Relaxed crystal structures

Tm3Lu (P63/mmc), relaxed in r2SCAN:
{"group": "P6_3/mmc", "cell": {"a": 7.044, "c": 5.651}, "sites": [["Tm", "6h", 0.8328, 0.6656, 0.25], ["Lu", "2c", "1/3", "2/3", 0.25]]}

RuGa2 (P4/mmm), relaxed in r2SCAN:
{"group": "P4/mmm", "cell": {"a": 4.194, "c": 2.85}, "sites": [["Ru", "1a", 0, 0, 0], ["Ga", "2e", 0, 0.5, 0.5]]}
